Relaxed crystal structures

FeAl2 (I4/mmm), relaxed in r2SCAN:
{"group": "I4/mmm", "cell": {"a": 2.998, "c": 8.444}, "sites": [["Fe", "2a", 0, 0, 0], ["Al", "4e", 0, 0, 0.3462]]}

Mn12Ge5 (R32), relaxed in r2SCAN:
{"group": "R32", "cell": {"a": 7.159, "c": 16.929}, "sites": [["Mn", "3a", 0, 0, 0], ["Mn", "6c", 0, 0, 0.3819], ["Mn", "9e", 0.2445, 0, 0.5], ["Mn", "18f", 0.0309, 0.737, 0.7487], ["Ge", "6c", 0, 0, 0.1512], ["Ge", "9d", 0.3524, 0, 0]]}

Mn12Ge5 (I4/m), relaxed in r2SCAN:
{"group": "I4/m", "cell": {"a": 9.642, "c": 5.727}, "sites": [["Mn", "16i", 0.1137, 0.1909, 0.2481], ["Mn", "8h", 0.346, 0.0709, 0], ["Ge", "8h", 0.1902, 0.4136, 0], ["Ge", "2a", 0, 0, 0]]}

Fe7Ga (I4/mmm), relaxed in r2SCAN:
{"group": "I4/mmm", "cell": {"a": 4.062, "c": 11.517}, "sites": [["Fe", "2a", 0, 0, 0], ["Fe", "4e", 0, 0, 0.2511], ["Fe", "8g", 0, 0.5, 0.1282], ["Ga", "2b", 0, 0, 0.5]]}

V6MoMn (P4/mmm), relaxed in r2SCAN:
{"group": "P4/mmm", "cell": {"a": 4.22, "c": 5.982}, "sites": [["V", "1a", 0, 0, 0], ["V", "1d", 0.5, 0.5, 0.5], ["V", "4i", 0, 0.5, 0.246], ["Mo", "1b", 0, 0, 0.5], ["Mn", "1c", 0.5, 0.5, 0]]}

V6MoMn (R-3m), relaxed in r2SCAN:
{"group": "R-3m", "cell": {"a": 4.139, "c": 21.736}, "sites": [["Mo", "3a", 0, 0, 0], ["Mn", "3b", 0, 0, 0.5], ["V", "6c", 0, 0, 0.1258], ["V", "6c", 0, 0, 0.248], ["V", "6c", 0, 0, 0.3758]]}

CrV2Te4 (Cm), relaxed in r2SCAN:
{"group": "Cm", "cell": {"a": 14.066, "b": 4.03, "c": 7.01, "beta": 119.05}, "sites": [["Cr", "2a", 0, 0, 0], ["V", "2a", 0.2626, 0, 0.276], ["V", "2a", 0.5161, 0, 0.5499], ["Te", "2a", 0.1366, 0, 0.8258], ["Te", "2a", 0.3785, 0, 0.7313], ["Te", "2a", 0.629, 0, 0.3071], ["Te", "2a", 0.8908, 0, 0.2449]]}
